Relaxed structures from a DFT study of these cases:
- an In vacancy with added H near the interface of amorphous HfO2 on amorphous In2O3
- an In vacancy near the interface of amorphous HfO2 on amorphous In2O3

They can include metastable forms and reference structures, such as a clean host or a free molecule. Learned potentials proposed many of the starting structures, and made any amorphous part.

A periodic cell (Hf40In51O158, net moment 1 μB), relaxed in r2SCAN:
249
Lattice="11 0 0 0 11 0 0 0 26.2338" pbc="T T T"
O 10.832 9.489 -0.001
Hf 5.669 5.45 0.34
O 9.506 7.128 0.25
Hf 7.683 8.126 0.275
O 5.776 9.409 0.284
O 10.984 4.499 0.405
O 3.938 6.352 0.488
O 0.956 0.872 0.582
In 1.82 5.603 0.56
In 9.784 0.219 0.752
O 7.706 0.841 0.765
O 2.71 3.628 0.993
O 2.694 9.778 1.054
In 4.059 8.257 1.3
In 5.723 0.286 1.457
In 0.705 2.88 1.483
O 3.8 1.277 1.631
O 6.569 7.038 1.6
O 8.634 9.299 1.724
In 10.793 8.255 1.865
O 1.66 7.25 1.952
O 9.787 1.964 2.1
In 7.859 2.936 2.109
O 5.737 4.489 2.091
In 2.071 0.179 2.471
O 6.151 1.938 2.748
In 4.246 3.084 2.69
O 8.403 4.86 2.676
O 1.068 4.735 2.863
O 0.239 10.063 3.003
O 1.291 1.933 3.321
O 4.229 7.648 3.288
O 5.661 10.221 3.323
In 6.702 5.897 3.393
In 7.507 9.288 3.455
In 10.18 5.14 3.632
O 10.216 7.282 3.669
In 2.393 6.515 3.754
O 3.605 4.637 4.074
In 10.092 1.622 4.176
O 8.157 2.456 4.465
O 7.294 7.557 4.5
O 2.681 10.667 4.503
In 1.796 3.573 4.606
In 6.348 1.065 4.721
O 4.235 2.165 4.702
In 4.205 9.129 4.828
O 8.066 10.667 4.897
O 10.716 3.476 4.963
In 0.82 9.683 5.013
O 2.188 8.11 5.197
O 6.431 5.096 5.386
O 1.445 5.583 5.548
In 9.246 7.437 5.513
O 9.225 5.397 5.634
O 10.677 0.466 5.758
In 4.822 3.823 5.827
O 5.08 10.799 6.079
In 3.222 0.916 6.182
In 8.001 3.67 6.251
O 4.5 7.711 6.348
O 6.356 2.321 6.512
O 1.943 2.643 6.518
O 10.506 8.861 6.469
In 6.235 6.786 6.725
In 10.91 4.763 6.814
In 8.955 10.327 6.775
In 2.712 6.686 6.919
O 7.935 8.024 7.005
O 4.132 5.016 7.324
In 0.333 1.596 7.541
O 9.736 3.108 7.607
O 1.853 10.916 7.557
In 5.843 0.648 7.97
O 3.974 1.751 8.109
O 7.322 4.635 8.192
O 1.462 5.011 8.236
O 9.78 5.943 8.331
O 7.562 10.428 8.292
O 10.157 0.102 8.486
O 1.784 7.72 8.454
In 0.621 9.448 8.502
In 2.967 3.601 8.552
O 6.179 7.093 8.879
In 8.392 7.457 8.931
O 1.405 2.221 9.371
In 8.979 4.133 9.423
O 4.67 10.383 9.414
In 2.806 0.493 9.534
In 0.521 6.387 9.525
O 6.753 1.633 9.632
O 10.196 8.339 9.587
In 5.98 5.102 9.725
In 8.559 0.509 9.873
O 4.166 4.325 10.124
In 5.4 8.502 10.277
O 1.489 10.095 10.384
O 9.384 2.324 10.636
O 10.563 4.83 10.641
O 3.545 7.491 10.829
O 7.937 7.695 10.975
In 5.463 0.838 11.078
In 0.414 2.914 11.11
O 7.576 4.647 11.225
O 3.514 1.354 11.37
O 5.517 6.492 11.528
O 0.766 7.106 11.52
In 9.823 8.402 11.654
O 6.035 9.878 11.662
O 9.063 10.449 11.72
In 2.054 8.718 11.774
O 1.922 4.266 11.885
In 3.676 5.432 11.871
In 8.237 2.955 12.442
O 6.884 1.386 12.47
In 7.407 6.399 12.566
O 0.863 1.596 12.796
In 0.123 5.522 12.763
In 2.932 2.524 13.014
O 10.166 3.74 13.065
O 4.546 3.861 13.143
O 0.254 9.156 13.174
In 7.33 10.46 13.176
In 10.382 0.041 13.295
O 9.399 6.984 13.253
O 3.222 9.196 13.407
O 3.505 6.34 13.883
O 6.178 8.678 13.907
O 9.193 1.597 14.014
O 7.274 3.544 14.314
O 1.592 3.871 14.383
O 6.388 6.105 14.439
O 8.891 9.553 14.523
O 3.628 1.13 14.554
Hf 0.082 2.635 14.628
Hf 4.305 8.058 14.637
O 0.612 6.385 14.7
In 2.223 10.548 14.687
Hf 5.45 4.23 14.848
Hf 10.433 8.055 15.01
O 6.893 0.36 15.132
O 0.454 0.537 15.181
Hf 2.317 5.499 15.441
O 6.391 8.557 15.375
O 1.217 8.874 15.61
Hf 7.955 2.154 15.654
O 9.675 3.52 15.787
O 3.617 3.946 15.938
O 3.83 9.74 15.988
Hf 4.9 0.654 16.149
O 9.066 6.387 16.111
O 5.88 2.569 16.267
O 3.394 7.166 16.291
Hf 7.127 6.764 16.352
Hf 8.075 10.034 16.433
O 9.163 0.746 16.635
O 0.938 2.466 16.629
O 5.736 5.311 16.694
O 9.839 8.936 16.848
Hf 9.339 4.712 17.319
O 1.731 5.075 17.344
Hf 2.303 8.58 17.301
Hf 0.107 0.847 17.425
O 7.273 8.389 17.489
O 6.257 10.817 17.456
O 3.579 1.102 17.576
Hf 2.591 3.161 17.624
O 8.01 3.18 17.556
Hf 6.244 3.966 18.046
O 1.292 10.313 17.978
O 0.782 7.464 18.057
O 7.624 5.634 18.238
O 4.421 3.345 18.566
O 10.607 4.471 18.777
O 8.543 10.189 18.777
Hf 10.17 8.633 18.913
O 10.049 1.577 19.042
O 1.493 1.67 18.976
O 3.21 9.069 19.109
Hf 6.552 9.695 19.074
Hf 1.243 5.822 19.315
Hf 2.913 0.162 19.398
O 5.823 7.895 19.463
O 2.142 3.903 19.6
O 3.166 6.281 19.574
O 8.996 7.325 19.792
O 4.96 10.743 19.914
Hf 0.225 2.941 20.136
O 6.119 4.479 20.085
Hf 7.125 6.431 20.217
O 10.526 9.993 20.348
Hf 8.947 0.554 20.431
Hf 4.098 3.651 20.533
O 0.434 7.515 20.526
Hf 4.016 7.7 20.513
O 7.211 1.796 20.591
O 3.643 1.692 20.806
O 7.209 10.244 21.024
O 0.294 4.938 21.143
O 8.453 5.141 21.228
O 1.954 10.727 21.225
O 9.586 2.468 21.349
O 5.442 6.636 21.495
Hf 5.644 0.765 21.556
Hf 7.465 3.49 21.826
Hf 9.892 6.544 21.829
Hf 0.855 9.108 21.782
O 1.095 2.48 21.981
O 3.189 4.7 21.965
O 7.794 7.56 21.988
O 2.755 8.085 22.036
O 5.383 2.843 22.135
O 9.284 0.135 22.403
O 9.991 8.526 22.635
O 4.254 10.93 22.744
Hf 2.49 1.085 22.817
Hf 8.021 9.558 22.895
Hf 1.308 4.451 22.99
O 0.693 6.497 23.09
O 6.46 4.797 23.161
Hf 10.209 1.788 23.319
Hf 6.432 6.82 23.368
O 6.769 0.306 23.52
O 8.187 2.74 23.507
Hf 4.434 4.399 23.614
O 6.105 8.846 23.582
O 0.815 0.593 23.818
O 3.015 2.818 23.806
O 9.277 6.252 23.873
O 4.517 6.445 23.928
O 1.127 9.034 23.85
O 10.734 3.676 23.974
Hf 2.582 7.3 24.016
O 2.482 5.208 24.485
Hf 5.003 10.288 24.564
Hf 10.434 7.874 24.698
O 8.522 8.978 24.795
O 3.134 0.457 24.865
O 3.47 8.906 24.952
O 9.372 1.133 25.08
Hf 7.435 1.759 25.139
In 9.393 4.767 25.371
O 6.895 6.559 25.368
O 5.01 3.864 25.483
Hf 1.698 10.188 25.527
O 5.493 1.085 25.622
O 1.203 7.249 25.573
In 3.582 2.242 25.892
O 7.81 3.589 26.175

A periodic cell (Hf40In51O158, charge -2, net moment 1 μB), relaxed in r2SCAN:
249
Lattice="11 0 0 0 11 0 0 0 26.2338" pbc="T T T"
O 10.884 9.53 0.008
Hf 7.709 8.193 0.216
O 5.877 9.506 0.179
Hf 5.53 5.565 0.324
O 9.528 7.19 0.266
O -0.001 4.616 0.382
O 1.051 0.888 0.565
In 1.803 5.76 0.642
O 3.879 6.553 0.613
In 9.841 0.27 0.683
O 7.735 0.855 0.738
O 2.713 3.732 0.999
O 2.832 9.729 1.104
In 5.73 0.376 1.375
In 0.739 2.96 1.403
O 3.791 1.338 1.605
In 4.399 8.395 1.563
O 6.465 7.265 1.651
O 8.663 9.351 1.673
O 9.85 2.061 1.923
In 10.715 8.355 1.911
In 7.895 3.025 2.075
O 5.656 4.62 2.072
O 1.527 7.325 2.105
In 2.116 0.204 2.443
O 6.139 2.008 2.654
In 4.219 3.145 2.682
O 8.281 4.951 2.843
O 1.002 4.819 2.868
O 5.5 9.98 2.99
O 0.21 10.206 3.003
O 1.327 2.009 3.255
In 7.447 9.247 3.325
In 6.479 6.028 3.455
O 4.313 7.485 3.498
In 10.139 5.374 3.627
In 2.386 6.524 3.816
O 10.083 7.497 3.776
In 10.241 1.611 3.964
O 3.543 4.624 4.111
O 8.236 2.314 4.174
O 7.199 7.656 4.543
O 2.659 10.636 4.47
In 6.356 1.128 4.619
O 4.309 2.158 4.621
In 1.67 3.656 4.598
O 7.97 10.659 4.726
O 10.524 3.556 4.85
In 4.261 9.14 4.898
In 0.789 9.658 4.989
O 2.238 8.14 5.279
O 6.422 5.07 5.387
O 10.702 0.544 5.647
O 1.413 5.633 5.582
O 9.246 5.546 5.697
In 8.999 7.568 5.664
In 8.262 3.69 5.76
In 4.789 3.772 5.863
O 5.124 10.881 5.902
In 3.225 0.916 6.131
O 6.631 2.474 6.313
O 1.836 2.558 6.342
O 10.356 8.982 6.43
O 4.644 8.032 6.638
In 8.99 10.626 6.564
In 10.913 4.882 6.915
In 6.038 6.454 7.038
In 2.733 6.841 6.995
O 4.215 5.239 7.234
O 7.638 7.928 7.286
In 0.384 1.639 7.528
O 4.189 2.364 7.537
O 9.674 3.169 7.475
O 1.859 10.952 7.594
In 5.949 1.252 7.912
O 7.423 10.741 7.882
O 10.374 6.484 8.129
O 1.68 4.982 8.168
O 10.132 0.169 8.347
O 7.461 5.245 8.505
O 1.754 7.78 8.544
In 5.869 9.212 8.456
In 0.479 9.405 8.547
In 3.158 3.717 8.707
O 4.601 10.829 8.743
In 8.64 7.125 8.941
O 5.532 7.26 8.981
O 1.583 2.22 9.333
O 6.875 2.253 9.448
In 8.584 3.572 9.371
In 2.826 0.42 9.613
In 0.845 6.091 9.678
O 9.676 8.912 9.686
In 8.614 10.91 9.872
O 10.386 4.44 10.109
O 4.52 4.287 10.212
In 6.185 5.744 10.168
O 6.839 9.832 10.277
O 1.498 10.032 10.407
O 9.395 1.809 10.63
O 8.081 6.86 10.943
In 0.345 2.794 11.015
O 2.855 6.917 10.979
In 5.549 2.607 11.1
O 3.734 1.522 11.189
O 7.411 4.123 11.324
O 0.263 7.097 11.389
O 1.775 4.662 11.481
In 9.473 8.234 11.742
In 1.754 8.576 11.834
In 3.744 5.319 12.079
O 5.645 6.164 12.097
O 8.708 10.181 12.135
O 6.65 1.322 12.293
In 6.546 10.275 12.259
In 8.357 2.553 12.386
O 0.99 1.647 12.704
In 0.171 5.432 12.755
In 7.589 5.744 12.837
O 10.187 3.651 12.855
In 2.97 2.23 13.059
O 4.588 3.558 13.075
O 0.004 8.987 13.225
O 9.394 6.732 13.385
O 2.921 8.848 13.486
O 5.673 9.042 13.515
In 9.85 10.652 13.82
O 9.217 1.601 14.017
O 7.228 3.601 14.14
O 1.63 3.858 14.176
O 3.979 5.954 14.214
O 3.582 0.902 14.531
Hf 0.137 2.555 14.549
O 0.817 6.338 14.529
O 6.75 6.074 14.724
Hf 4.51 8.062 14.715
In 2.098 10.334 14.668
Hf 5.406 4.364 14.88
Hf 10.414 7.757 15.001
O 0.405 0.456 15.062
O 8.899 9.21 15.093
O 6.923 0.494 15.337
Hf 2.377 5.425 15.496
Hf 7.904 2.287 15.596
O 9.762 3.676 15.646
O 0.969 8.787 15.744
O 3.582 3.822 15.92
O 3.703 9.711 15.982
Hf 4.902 0.572 16.107
O 5.902 8.252 16.133
O 5.875 2.695 16.238
O 9.301 6.545 16.335
O 3.193 7.138 16.277
O 9.2 1.002 16.535
O 0.981 2.366 16.513
Hf 7.135 6.882 16.574
Hf 8.11 10.276 16.682
O 5.662 5.376 16.784
Hf 9.422 4.718 17.284
Hf 2.273 8.569 17.299
Hf 0.085 0.726 17.449
O 1.69 5.008 17.357
O 10.112 9.869 17.41
O 6.014 10.513 17.427
O 8.029 3.264 17.472
O 3.707 1.175 17.602
Hf 2.571 3.071 17.628
O 1.634 10.453 17.842
O 7.974 8.47 17.857
Hf 6.231 3.999 18.037
O 0.69 7.459 18.115
O 7.652 5.628 18.289
O 4.391 3.442 18.574
O 10.605 4.433 18.81
O 8.108 10.809 18.786
Hf 10.056 8.525 18.885
O 1.507 1.668 18.956
O 10.099 1.553 19.077
Hf 6.478 9.688 19.141
O 3.195 9.003 19.154
Hf 2.937 0.147 19.346
Hf 1.223 5.804 19.351
O 5.849 7.789 19.374
O 2.119 3.88 19.639
O 3.163 6.212 19.606
O 9.058 7.135 19.95
O 4.923 10.726 19.962
Hf 0.24 2.925 20.146
O 6.115 4.478 20.123
Hf 7.141 6.397 20.249
O 10.357 9.897 20.292
Hf 8.885 0.644 20.432
Hf 4.07 3.682 20.537
Hf 4.014 7.655 20.504
O 0.482 7.483 20.595
O 7.159 1.841 20.663
O 3.655 1.718 20.806
O 7.142 10.232 21.095
O 0.298 4.942 21.183
O 1.899 10.75 21.182
O 9.572 2.503 21.354
O 8.422 5.126 21.351
Hf 5.611 0.785 21.582
O 5.462 6.671 21.552
Hf 0.832 9.119 21.754
Hf 7.418 3.505 21.888
Hf 9.895 6.531 21.85
O 1.089 2.486 22.002
O 3.185 4.741 22
O 7.795 7.596 22.012
O 2.764 8.063 22.032
O 5.335 2.873 22.207
O 9.288 0.145 22.404
O 10.004 8.529 22.653
O 4.228 10.927 22.742
Hf 2.47 1.078 22.819
Hf 8.038 9.568 22.877
Hf 1.314 4.462 23.033
O 6.45 4.801 23.244
O 0.655 6.482 23.198
Hf 10.224 1.788 23.295
Hf 6.483 6.826 23.404
O 6.761 0.336 23.53
O 8.211 2.775 23.54
Hf 4.427 4.412 23.638
O 6.149 8.847 23.632
O 0.81 0.589 23.795
O 2.968 2.837 23.831
O 1.154 9.044 23.823
O 9.212 6.296 23.91
O 10.741 3.671 23.999
O 4.566 6.451 24.035
Hf 2.618 7.322 24.014
O 2.493 5.248 24.514
Hf 5.03 10.315 24.558
Hf 10.467 7.895 24.701
O 8.58 9.034 24.799
O 3.131 0.457 24.88
O 3.515 8.938 24.883
O 9.39 1.139 25.049
Hf 7.45 1.766 25.134
In 9.392 4.766 25.335
O 6.905 6.577 25.442
O 4.952 3.932 25.539
O 5.478 1.172 25.59
O 1.282 7.391 25.615
Hf 1.799 10.095 25.572
In 3.527 2.273 25.891
O 7.851 3.588 26.182

A periodic cell (Hf40In51O158, charge +3), relaxed in r2SCAN:
249
Lattice="11 0 0 0 11 0 0 0 26.2338" pbc="T T T"
O 10.871 9.5 0.02
O 5.832 9.485 0.247
Hf 5.515 5.531 0.31
O 9.509 7.17 0.29
Hf 7.695 8.151 0.254
O 10.954 4.564 0.434
O 3.821 6.49 0.511
O 1.045 0.849 0.561
In 9.815 0.238 0.665
O 7.726 0.868 0.75
In 1.756 5.698 0.675
O 2.698 3.693 0.995
O 2.78 9.719 1.125
In 5.722 0.356 1.4
In 0.742 2.891 1.391
In 4.292 8.316 1.422
O 3.779 1.304 1.608
O 6.421 7.21 1.633
O 8.639 9.33 1.715
O 9.877 1.99 1.933
In 10.701 8.354 1.928
In 7.91 2.884 2.042
O 5.562 4.619 2.073
O 1.501 7.308 2.098
In 2.108 0.179 2.47
O 6.104 2.017 2.675
In 4.205 3.089 2.718
O 1.01 4.807 2.907
O 8.248 4.784 2.905
O 0.167 10.228 3.07
O 5.592 10.181 3.233
O 1.334 1.98 3.281
In 6.493 5.93 3.426
O 4.213 7.53 3.401
In 7.445 9.209 3.385
In 10.111 5.332 3.579
In 2.337 6.488 3.81
O 10.091 7.466 3.793
In 10.263 1.484 3.966
O 8.231 2.091 4.156
O 3.529 4.529 4.188
O 7.173 7.546 4.493
O 2.63 10.605 4.519
In 6.324 0.976 4.625
In 1.624 3.615 4.627
O 4.343 2.017 4.707
In 4.179 9.089 4.822
O 10.475 3.477 4.862
In 0.739 9.62 5.033
O 7.887 10.48 4.967
O 2.184 8.096 5.307
O 6.381 4.979 5.421
In 8.236 3.577 5.623
O 9.155 5.494 5.621
O 1.355 5.601 5.599
In 8.99 7.537 5.642
O 10.652 0.5 5.742
In 4.766 3.694 5.902
O 5.066 10.669 6.141
In 3.198 0.874 6.168
O 6.644 2.342 6.352
O 1.852 2.559 6.409
O 10.362 8.936 6.533
O 4.558 7.89 6.587
In 8.939 10.542 6.733
In 10.779 4.89 6.846
In 6.02 6.384 7.032
In 2.592 6.777 7.008
O 7.559 8.025 7.113
O 4.138 5.204 7.304
In 0.327 1.641 7.515
O 9.6 3.178 7.503
O 4.169 2.323 7.645
O 1.857 10.931 7.655
In 5.601 9.306 7.861
In 5.962 1.291 8.049
O 10.025 6.427 8.123
O 1.478 4.972 8.199
O 7.402 10.691 8.226
O 10.117 0.187 8.464
In 3.027 3.737 8.626
O 7.245 5.356 8.642
O 1.648 7.702 8.639
In 0.451 9.404 8.57
In 8.317 7.312 8.939
O 5.871 7.569 9.002
O 4.697 10.826 8.97
O 1.481 2.245 9.337
In 8.482 3.729 9.27
O 6.816 2.445 9.529
In 2.816 0.452 9.578
In 0.483 6.092 9.604
O 9.567 8.892 9.697
In 8.611 0.064 10.005
O 4.413 4.457 10.258
O 10.083 4.583 10.3
In 5.956 5.992 10.289
O 1.501 10.06 10.449
O 9.297 1.984 10.708
In 0.246 2.889 10.961
O 3.628 1.666 11.132
In 5.461 2.703 11.084
O 7.832 7.108 11.108
O 6.687 0.155 11.351
O 1.505 4.61 11.37
O 3.432 7.004 11.4
O 0.469 7.136 11.408
O 7.075 4.386 11.562
In 9.648 8.26 11.721
In 1.973 8.6 11.788
In 3.379 4.963 12.043
O 4.808 7.112 11.973
O 9.06 10.281 12.002
O 6.697 1.365 12.268
In 8.364 2.804 12.449
O 0.847 1.595 12.676
In 0.179 5.535 12.847
In 7.731 5.922 12.86
O 4.566 3.416 13.01
O 10.162 3.771 12.982
In 2.918 2.036 13.065
O 0.293 9.019 13.243
In 7.372 10.419 13.293
O 9.484 6.886 13.37
O 3.239 8.928 13.437
In 10.514 10.938 13.372
O 6.337 8.576 13.625
O 9.252 1.549 13.985
O 3.799 5.682 13.983
O 1.659 3.84 14.094
Hf 4.538 7.589 14.148
O 7.24 3.47 14.229
O 6.337 6.062 14.382
O 3.74 0.838 14.511
Hf 0.132 2.628 14.593
O 8.943 9.466 14.649
O 0.71 6.321 14.731
Hf 5.343 4.126 14.845
In 2.34 10.272 14.804
O 6.965 0.364 15.106
O 0.638 0.538 15.103
Hf 10.454 8.007 15.126
O 6.235 8.536 15.118
Hf 2.367 5.416 15.512
Hf 7.992 2.18 15.67
O 9.695 3.58 15.697
O 1.203 8.799 15.732
O 3.574 3.744 15.879
O 3.43 7.171 15.969
O 9.037 6.418 16.066
O 5.921 2.571 16.249
Hf 4.916 0.575 16.26
Hf 7.089 6.786 16.338
O 3.794 9.833 16.335
Hf 8.192 10.074 16.527
O 9.279 0.792 16.59
O 0.956 2.501 16.561
O 5.718 5.269 16.609
O 9.868 8.897 16.938
Hf 9.363 4.736 17.296
Hf 2.455 8.513 17.329
Hf 0.203 0.844 17.44
O 1.865 5.068 17.39
O 7.149 8.443 17.36
O 8.06 3.2 17.53
O 6.382 10.912 17.476
O 3.638 1.191 17.635
Hf 2.612 3.094 17.697
Hf 6.274 3.988 18.035
O 1.377 10.281 17.982
O 0.847 7.425 18.096
O 7.613 5.67 18.162
O 4.435 3.47 18.544
O 10.652 4.478 18.726
O 8.567 10.163 18.757
O 1.516 1.665 18.939
O 10.098 1.55 19.022
Hf 10.269 8.606 18.974
Hf 6.559 9.693 19.089
O 3.24 9.014 19.176
Hf 2.939 0.115 19.421
Hf 1.288 5.819 19.37
O 5.862 7.883 19.476
O 2.158 3.875 19.637
O 3.222 6.262 19.593
O 9.022 7.315 19.76
O 4.986 10.741 19.882
Hf 0.237 2.946 20.145
O 6.181 4.484 20.067
Hf 7.163 6.435 20.245
Hf 8.968 0.546 20.415
O 10.561 9.997 20.377
Hf 4.132 3.663 20.539
O 7.234 1.789 20.565
O 0.47 7.517 20.576
Hf 4.059 7.663 20.584
O 3.679 1.697 20.769
O 7.232 10.229 21
O 0.316 4.94 21.14
O 8.494 5.141 21.23
O 1.998 10.716 21.217
O 9.598 2.471 21.322
Hf 5.666 0.775 21.545
O 5.502 6.622 21.544
Hf 7.502 3.483 21.81
Hf 0.895 9.117 21.839
Hf 9.917 6.548 21.866
O 1.112 2.474 21.966
O 3.229 4.714 21.962
O 7.843 7.561 21.979
O 5.412 2.845 22.118
O 2.777 8.039 22.088
O 9.286 0.144 22.379
O 10.023 8.536 22.668
O 4.271 10.929 22.719
Hf 2.509 1.083 22.824
Hf 8.043 9.562 22.89
Hf 1.341 4.451 23.008
O 6.506 4.776 23.172
O 0.654 6.465 23.158
Hf 10.24 1.775 23.29
Hf 6.545 6.787 23.421
O 6.783 0.307 23.478
O 8.227 2.749 23.492
Hf 4.471 4.404 23.613
O 6.151 8.823 23.588
O 0.827 0.556 23.76
O 3.024 2.826 23.801
O 9.209 6.272 23.89
O 1.169 9.009 23.891
O 10.771 3.656 23.984
O 4.618 6.422 24.033
Hf 2.639 7.291 24.085
O 2.527 5.218 24.465
Hf 5.036 10.295 24.537
Hf 10.458 7.876 24.732
O 8.545 8.996 24.804
O 3.147 0.451 24.861
O 3.528 8.921 24.948
O 9.384 1.107 25.026
Hf 7.453 1.766 25.109
In 9.401 4.733 25.326
O 6.921 6.538 25.445
O 4.993 3.889 25.503
O 5.502 1.125 25.573
O 1.236 7.278 25.614
Hf 1.786 10.133 25.584
In 3.567 2.264 25.885
O 7.863 3.555 26.162

A periodic cell (Hf40In51O158, charge +1), relaxed in r2SCAN:
249
Lattice="11 0 0 0 11 0 0 0 26.2338" pbc="T T T"
O 9.51 7.123 0.238
Hf 7.701 8.131 0.237
Hf 5.623 5.475 0.314
O 5.824 9.457 0.253
O 10.997 4.5 0.393
In 1.839 5.602 0.478
O 3.909 6.404 0.507
O 0.987 0.843 0.6
In 9.801 0.221 0.729
O 7.72 0.859 0.765
O 2.707 3.633 0.995
O 2.726 9.676 1.105
In 4.273 8.288 1.342
In 5.739 0.326 1.435
In 0.712 2.867 1.467
O 3.799 1.27 1.623
O 6.472 7.129 1.584
O 8.648 9.303 1.695
In 10.732 8.252 1.87
O 1.505 7.109 1.985
O 9.795 1.978 2.08
In 7.867 2.964 2.086
O 5.697 4.526 2.071
In 2.086 0.149 2.47
O 6.158 1.968 2.744
In 4.237 3.085 2.672
O 8.355 4.902 2.669
O 1.006 4.699 2.882
O 0.229 10.06 2.992
O 1.305 1.924 3.316
O 4.216 7.61 3.318
O 5.63 10.204 3.27
In 6.628 5.934 3.384
In 7.499 9.31 3.407
In 10.127 5.178 3.639
O 10.169 7.308 3.701
In 2.393 6.502 3.755
In 10.092 1.61 4.142
O 3.57 4.606 4.066
O 7.262 7.591 4.436
O 8.173 2.485 4.456
O 2.664 10.634 4.511
In 1.768 3.566 4.609
In 6.331 1.064 4.703
O 4.246 2.132 4.685
O 8.059 10.707 4.84
O 10.691 3.478 4.948
In 4.202 9.098 4.856
In 0.779 9.648 4.997
O 2.161 8.094 5.184
O 6.408 5.073 5.37
O 1.426 5.576 5.53
In 9.12 7.447 5.522
O 9.211 5.398 5.647
O 10.688 0.487 5.742
In 4.816 3.779 5.816
O 5.071 10.777 6.067
In 3.206 0.897 6.17
In 7.988 3.676 6.254
O 4.465 7.687 6.378
O 10.409 8.876 6.435
O 6.372 2.284 6.508
O 1.961 2.653 6.507
In 8.966 10.417 6.723
In 10.895 4.806 6.825
In 6.1 6.616 6.877
In 2.676 6.683 6.919
O 7.786 7.903 7.018
O 4.17 5.023 7.297
In 0.345 1.629 7.539
O 9.748 3.129 7.592
O 1.838 10.937 7.559
In 5.819 0.591 7.966
O 3.979 1.743 8.089
O 7.288 4.61 8.208
O 1.493 5.05 8.21
O 7.575 10.425 8.239
O 9.753 5.944 8.356
O 1.69 7.75 8.38
O 10.146 0.148 8.456
In 0.577 9.486 8.503
In 2.99 3.615 8.553
In 8.337 7.487 8.939
O 6.12 7.039 8.974
O 1.427 2.253 9.37
In 8.998 4.12 9.425
In 2.79 0.496 9.537
In 0.513 6.418 9.513
O 4.645 10.354 9.452
O 6.75 1.556 9.64
O 10.139 8.391 9.558
In 6.02 5.047 9.848
In 8.576 0.47 9.874
O 4.136 4.347 10.139
In 5.259 8.349 10.414
O 1.43 10.141 10.386
O 9.413 2.283 10.625
O 10.628 4.797 10.6
O 3.407 7.48 10.914
O 7.988 7.623 10.995
In 5.448 0.727 11.074
In 0.435 2.896 11.13
O 7.677 4.567 11.209
O 3.529 1.358 11.363
O 0.672 7.132 11.502
O 5.623 6.378 11.59
In 9.819 8.393 11.653
O 6.045 9.791 11.663
O 9.056 10.432 11.727
In 2.013 8.739 11.764
In 3.69 5.534 11.881
O 1.926 4.312 11.961
O 6.892 1.318 12.428
In 8.263 2.893 12.428
In 7.463 6.328 12.586
O 0.897 1.584 12.805
In 0.104 5.545 12.763
In 2.99 2.522 13.018
O 10.206 3.726 13.031
O 4.558 3.889 13.14
O 0.246 9.152 13.184
In 7.329 10.397 13.187
In 10.393 0.034 13.285
O 9.419 6.968 13.288
O 3.203 9.225 13.411
O 3.576 6.345 13.944
O 6.16 8.633 13.915
O 9.216 1.596 13.999
O 7.26 3.479 14.265
O 1.645 3.852 14.361
O 6.514 6.045 14.477
O 8.884 9.53 14.532
O 3.651 1.131 14.555
Hf 0.099 2.628 14.626
O 0.645 6.377 14.695
Hf 4.275 8.112 14.666
In 2.22 10.569 14.695
Hf 5.474 4.244 14.837
Hf 10.442 8.045 15.025
O 6.903 0.359 15.118
O 0.45 0.544 15.185
O 6.36 8.536 15.39
Hf 2.35 5.518 15.458
O 1.224 8.877 15.613
Hf 7.962 2.157 15.651
O 9.679 3.536 15.753
O 3.621 3.943 15.935
O 3.818 9.766 16.015
O 9.104 6.406 16.137
Hf 4.907 0.674 16.159
O 5.893 2.579 16.269
O 3.384 7.183 16.322
Hf 7.146 6.759 16.364
Hf 8.086 10.04 16.437
O 9.171 0.756 16.628
O 0.943 2.485 16.616
O 5.732 5.322 16.706
O 9.855 8.959 16.854
Hf 9.363 4.715 17.31
Hf 2.296 8.597 17.318
Hf 0.112 0.861 17.426
O 1.742 5.085 17.351
O 8.026 3.191 17.537
O 7.289 8.4 17.492
O 6.271 10.83 17.45
O 3.584 1.124 17.579
Hf 2.595 3.17 17.635
Hf 6.257 3.973 18.045
O 1.295 10.332 17.986
O 0.78 7.473 18.067
O 7.644 5.633 18.235
O 4.426 3.37 18.563
O 10.62 4.478 18.78
O 8.549 10.203 18.778
Hf 10.173 8.645 18.915
O 10.053 1.591 19.038
O 1.496 1.69 18.966
O 3.208 9.077 19.127
Hf 6.559 9.704 19.071
Hf 1.251 5.834 19.322
Hf 2.919 0.176 19.398
O 5.832 7.902 19.465
O 2.147 3.913 19.611
O 3.179 6.277 19.586
O 9.009 7.328 19.794
O 4.965 10.757 19.901
Hf 0.23 2.953 20.138
O 6.129 4.491 20.083
Hf 7.136 6.439 20.211
O 10.531 10.005 20.35
Hf 8.95 0.567 20.426
Hf 4.101 3.675 20.529
O 0.447 7.526 20.538
Hf 4.029 7.704 20.514
O 7.214 1.809 20.583
O 3.656 1.71 20.792
O 7.209 10.257 21.02
O 0.301 4.954 21.151
O 8.459 5.154 21.232
O 1.963 10.746 21.223
O 9.59 2.483 21.345
Hf 5.641 0.784 21.538
O 5.456 6.64 21.506
Hf 7.477 3.499 21.82
Hf 9.898 6.56 21.824
Hf 0.866 9.126 21.78
O 1.101 2.495 21.984
O 3.194 4.714 21.979
O 7.807 7.577 21.979
O 2.771 8.089 22.038
O 5.386 2.86 22.132
O 9.285 0.149 22.397
O 10.004 8.543 22.638
O 4.26 10.952 22.74
Hf 2.483 1.089 22.825
Hf 8.026 9.57 22.883
Hf 1.31 4.463 22.992
O 0.686 6.507 23.119
O 6.478 4.794 23.172
Hf 10.22 1.795 23.312
Hf 6.463 6.816 23.365
O 6.777 0.311 23.518
O 8.197 2.747 23.503
Hf 4.454 4.394 23.605
O 6.124 8.842 23.589
O 0.814 0.599 23.808
O 3.021 2.82 23.814
O 1.154 9.047 23.843
O 9.264 6.271 23.867
O 10.738 3.687 23.978
O 4.548 6.433 23.958
Hf 2.617 7.316 24.007
O 2.483 5.222 24.497
Hf 5.023 10.309 24.543
Hf 10.455 7.885 24.682
O 8.54 8.991 24.79
O 3.131 0.439 24.883
O 3.509 8.912 24.934
O 9.385 1.14 25.076
Hf 7.449 1.765 25.128
In 9.391 4.779 25.359
O 6.913 6.549 25.379
O 4.992 3.875 25.491
O 5.497 1.113 25.609
O 1.244 7.31 25.577
Hf 1.747 10.122 25.563
In 3.573 2.239 25.883
O 7.825 3.591 26.168
O 10.847 9.484 26.23
